Relaxed surfaces of SrCaSSe (R3m)

Miller indices refer to the conventional cell with roughly a = 4.2 Å, c = 20.4 Å. A slab's termination, or an adsorbate's site, needn't be the most stable one. Unless it was free, the lattice is the bulk crystal's, which may come from another functional.

A (10-14) slab (5 Ca, 5 S, 5 Se and 5 Sr atoms), relaxed in r2SCAN+rVV10 with the first 4 atoms held:
20
Lattice="4.2124 0 0 0 8.4354 0 0 0 27.4267" pbc="T T F"
Se 0 0.139 13.661
Ca 2.106 2.216 13.683
S 0 4.208 13.766
Sr 2.106 6.338 13.751
Se 0 4.372 7.631
S 0 0.001 7.827
Sr 2.106 2.116 7.788
Ca 2.106 6.464 7.855
Ca 0 0.122 10.693
Sr 0 4.226 10.743
Se 2.106 6.467 10.717
S 2.106 2.106 10.766
Sr 0 0.015 16.726
Se 2.106 2.249 16.659
Ca 0 4.316 16.697
S 2.106 6.306 16.725
Ca 2.106 6.418 19.525
Sr 2.106 2.113 19.699
Se 0 4.359 19.712
S 0 8.396 19.69

A (11-20) slab (7 Ca, 7 S, 7 Se and 7 Sr atoms), relaxed in r2SCAN+rVV10:
28
Lattice="7.296 0 0 2.432 6.8918 0 0 0 28.0371" pbc="T T F"
Se 2.491 1.911 7.6
Sr 9.682 6.882 7.741
S 7.245 5.133 7.791
Ca 4.904 3.579 7.98
Sr 3.629 0.04 9.723
Ca 8.525 3.555 9.696
Se 6.119 1.835 9.804
S 3.622 5.19 9.78
Se 2.433 1.898 11.907
Ca 4.875 3.575 11.946
S 7.282 5.149 11.915
Sr 9.724 6.882 11.939
Sr 3.647 0.012 14.019
Se 6.08 1.882 14.019
Ca 8.502 3.573 14.019
S 3.653 5.143 14.019
Se 2.433 1.898 16.13
Ca 4.875 3.575 16.091
S 7.282 5.149 16.122
Sr 9.724 6.882 16.098
Se 6.119 1.835 18.233
Sr 3.629 0.04 18.314
Ca 8.525 3.555 18.341
S 3.622 5.19 18.257
Ca 4.904 3.579 20.057
S 7.245 5.133 20.246
Sr 9.682 6.882 20.296
Se 2.491 1.911 20.437

A (10-17) slab (14 Ca, 14 S, 14 Se and 14 Sr atoms), relaxed in r2SCAN+rVV10 with the first 26 atoms held:
56
Lattice="8.4247 0 0 -2.1062 10.9523 0 0 0 31.4689" pbc="T T F"
Ca 2.106 1.302 12.291
Ca 6.319 1.302 12.291
Se 2.106 10.249 12.835
Se 6.319 10.249 12.835
Sr 0 8.122 13.53
Sr 4.212 8.122 13.53
S 2.106 6.076 14.124
S 6.319 6.076 14.124
Ca 0 4.137 14.587
Ca 4.212 4.137 14.587
Se 2.106 2.132 15.13
Se 6.319 2.132 15.13
Sr 0 0.005 15.825
Sr 4.212 0.005 15.825
S 0 8.911 16.419
S 4.212 8.911 16.419
Ca 2.106 6.972 16.882
Ca 6.319 6.972 16.882
Se 0 4.967 17.426
Se 4.212 4.967 17.426
Sr 2.106 2.84 18.121
Sr 6.319 2.84 18.121
S 0 0.794 18.715
S 4.212 0.794 18.715
Ca 0 9.807 19.178
Ca 4.212 9.807 19.178
Ca -0.003 6.014 7.898
Se 6.343 4.34 8.186
Se 2.085 4.35 8.183
Sr 4.206 2.377 8.926
Sr 0.01 2.304 8.989
S 2.12 0.315 9.555
S 6.305 0.359 9.559
Ca 2.159 9.495 10.12
Ca 6.264 9.49 10.122
Se -0.002 7.435 10.357
Se 4.214 7.472 10.54
Sr 2.156 5.276 11.136
Sr 6.268 5.271 11.135
S 0.002 3.241 11.83
S 4.21 3.217 11.81
Se 2.103 7.803 19.708
Se 6.321 7.83 19.741
Sr -0.062 5.668 20.474
Sr 4.274 5.673 20.475
S 6.314 3.53 20.945
S 2.11 3.607 21.165
Ca -0.054 1.626 21.352
Ca 4.271 1.618 21.356
Se 4.244 10.702 22.094
Se -0.03 10.759 22.096
Sr 2.094 8.661 22.634
Sr 6.323 8.491 22.742
S 0.1 6.628 23.262
S 4.107 6.637 23.26
Ca 2.108 5.009 23.538

A (21-34) slab (8 Ca, 8 S, 8 Se and 8 Sr atoms), relaxed in r2SCAN+rVV10 with the first 16 atoms held:
32
Lattice="7.3084 0 0 2.4279 10.8772 0 0 0 24.7725" pbc="T T F"
Ca 3.772 1.605 10.375
Se 2.588 4.316 10.364
Sr 8.529 7.068 10.405
S 7.285 9.793 10.411
S 6.071 2.723 11.744
Ca 4.986 5.412 11.707
Se 3.802 8.124 11.697
Sr 2.435 10.876 11.737
Se 2.588 1.054 13.029
Ca 6.199 9.22 13.039
Sr 1.221 3.806 13.069
S 7.285 6.53 13.076
Ca 4.986 2.15 14.371
Se 3.802 4.861 14.361
Sr 2.435 7.613 14.401
S 8.499 10.338 14.408
Se 2.65 7.565 7.668
S 4.949 2.257 7.847
Sr 8.625 10.399 7.832
Ca 3.971 4.931 7.967
Se 1.386 0.498 9.017
Sr 7.294 3.256 9.118
S 6.097 6.001 9.186
Ca 4.882 8.607 9.16
Ca 6.271 5.988 15.561
Sr 1.289 0.581 15.71
S 7.31 3.295 15.664
Se 4.939 8.63 15.682
Ca 7.237 9.656 16.781
Sr 2.317 4.332 16.966
S 8.371 7.052 16.959
Se 3.775 1.552 17.075
